Relaxed structures from a DFT study of interstitial H in amorphous In-Ga-Zn oxide (In:Ga:Zn = 2:3:1)

They can include metastable forms and reference structures, such as a clean host or a free molecule. Learned potentials proposed many of the starting structures, and made any amorphous part.

A periodic cell (Ga36HIn24O102Zn12, charge -1), relaxed in HSE06:
175
Lattice="12.9819 0 0 0 12.9819 0 0 0 12.9819" pbc="T T T"
In 10.568 0.32 0.077
O 0.327 9.547 0.137
O 10.421 10.779 0.062
Ga 8.617 4.733 0.264
Ga 2.801 3.239 0.444
O 2.247 12.108 0.509
O 7.07 3.827 0.75
O 3.62 9.012 0.707
O 7.023 10.963 0.92
In 1.03 0.818 1.005
Ga 0.311 6.085 1.044
O 12.679 2.475 1.056
O 1.72 4.647 1.086
O 6.588 7.94 1.09
Ga 8.8 10.61 1.062
O 11.704 7.226 1.204
In 11.395 9.244 1.239
O 4.254 4.149 1.299
Ga 3.203 5.776 1.298
In 6.765 0.051 1.375
O 9.985 4.234 1.373
Zn 1.72 9.018 1.437
In 3.833 11.015 1.439
O 9.275 8.853 1.485
O 2.719 1.895 1.794
O 1.653 7.152 1.849
Ga 4.945 8.263 1.808
O 10.11 1.105 2.027
Ga 5.838 3.869 2.129
O 4.835 12.647 2.195
Ga 7.966 7.862 2.323
Ga 9.735 2.834 2.535
O 12.482 5.204 2.53
O 4.284 6.716 2.476
Ga 12.694 3.403 2.597
In 10.576 6.159 2.612
O 5.766 2.105 2.75
O 8.43 6.118 2.676
O 9.599 11.222 2.67
Ga 4.112 1.277 2.787
O 2.327 10.318 2.81
O 5.008 9.742 2.871
O 12.47 9.988 2.933
O 0.742 0.019 3.007
O 7.746 0.303 3.332
Ga 9.589 12.896 3.347
Ga 0.858 11.194 3.391
O 8.229 3.108 3.574
O 6.075 4.842 3.64
O 11.165 3.088 3.715
H 5.28 12.098 3.676
Zn 1.707 7.194 3.785
O 0.887 2.911 3.941
O 7.908 8.764 3.931
O 10.785 7.866 3.972
Ga 7.897 4.887 4.19
Zn 9.381 10.004 4.176
Ga 1.487 1.196 4.254
Ga 6.98 1.753 4.313
O 2.414 5.472 4.285
O 3.308 1.087 4.417
In 4.441 6.1 4.467
Ga 12.114 9.033 4.527
Ga 4.308 9.833 4.55
O 5.208 11.791 4.607
O 9.777 5.375 4.702
O 10.688 0.075 4.84
O 3.448 8.121 4.791
Ga 1.275 4.336 5.093
O 0.567 8.066 5.073
Ga 11.068 4.174 5.213
O 0.755 11.023 5.242
O 6.283 6.877 5.319
O 10.963 10.175 5.463
Zn 10.032 7.133 5.59
Ga 7.186 8.416 5.585
O 12.617 5.043 5.681
O 8.375 11.007 5.668
Ga 6.655 11.465 5.716
Zn 12.143 12.02 5.744
O 5.85 9.676 5.775
O 0.941 0.504 5.875
O 7.971 1.73 6.036
In 4.942 1.079 6.123
O 7.483 4.452 6.074
O 3.261 10.526 6.059
In 9.912 1.25 6.316
O 4.507 5.157 6.373
In 2.147 8.593 6.379
Ga 2.061 11.987 6.388
O 1.939 3.501 6.561
O 10.551 3.195 6.664
Ga 6.242 5.633 6.671
O 8.626 8.04 6.66
In 9.826 10.803 7.169
O 3.222 0.399 7.28
Ga 7.441 2.996 7.303
O 1.804 6.489 7.345
O 10.95 7.196 7.336
O 5.908 12.151 7.261
In 12.73 6.263 7.548
In 1.462 1.781 7.581
In 4.815 10.188 7.616
O 5.73 2.396 7.697
O 9.563 12.806 7.745
O 12.342 1.487 7.807
In 3.068 4.864 7.772
O 11.83 11.457 7.831
O 3.74 8.425 8.025
O 0.844 8.935 7.997
O 1.567 11.667 8.164
Ga 11.545 3.112 8.251
O 6.505 6.174 8.335
Ga 9.478 7.755 8.314
O 6.454 9.151 8.43
O 12.44 4.579 8.733
Ga 0.228 10.51 8.659
O 8.277 3.573 8.837
O 9.534 9.59 8.902
In 11.16 0.167 9.041
O 2.917 3.281 9.044
In 2.174 7.636 9.195
O 4.188 11.273 9.238
Zn 5.775 12.604 9.213
Ga 2.818 12.732 9.204
Zn 4.743 2.592 9.327
O 10.538 2.144 9.423
In 5.376 7.609 9.355
O 1.58 1.151 9.573
O 3.695 6.129 9.647
O 0.268 6.853 9.708
Zn 7.6 9.892 9.671
O 9.093 6.698 9.754
In 7.461 5.193 9.892
O 4.393 0.769 10.068
O 12.598 10.345 10.443
O 7.057 11.696 10.379
Ga 9.221 2.682 10.529
O 5.651 3.904 10.563
O 10.056 12.227 10.641
O 7.769 1.495 10.681
Ga 1.981 2.693 10.655
Ga 12.839 5.256 10.666
Ga 3.68 10.417 10.829
O 2.255 8.908 10.909
O 2.367 11.8 10.863
O 6.211 6.514 11.023
O 4.981 9.054 10.956
In 10.245 10.099 11.011
O 0.398 3.547 11.104
Ga 8.307 12.803 11.127
Ga 4.353 5.191 11.19
O 11.129 5.078 11.37
Ga 10.116 6.593 11.357
O 11.002 8.214 11.403
In 0.124 8.251 11.409
O 8.358 4.033 11.493
O 8.071 9.403 11.514
O 3.236 3.779 11.669
In 6.566 2.696 11.992
Zn 3.68 8.031 12.027
In 3.785 0.264 12.111
O 10.306 2.113 12.059
Zn 6.403 10.495 12.074
In 0.745 11.345 12.061
O 0.508 6.358 12.201
Zn 7.289 7.641 12.222
O 2.21 1.651 12.29
Zn 11.87 3.17 12.314
O 4.605 11.301 12.312
O 3.872 6.293 12.611
O 8.825 6.46 12.675
O 12.538 12.832 12.816
O 5.608 1.128 12.893
O 8.505 12.872 12.974
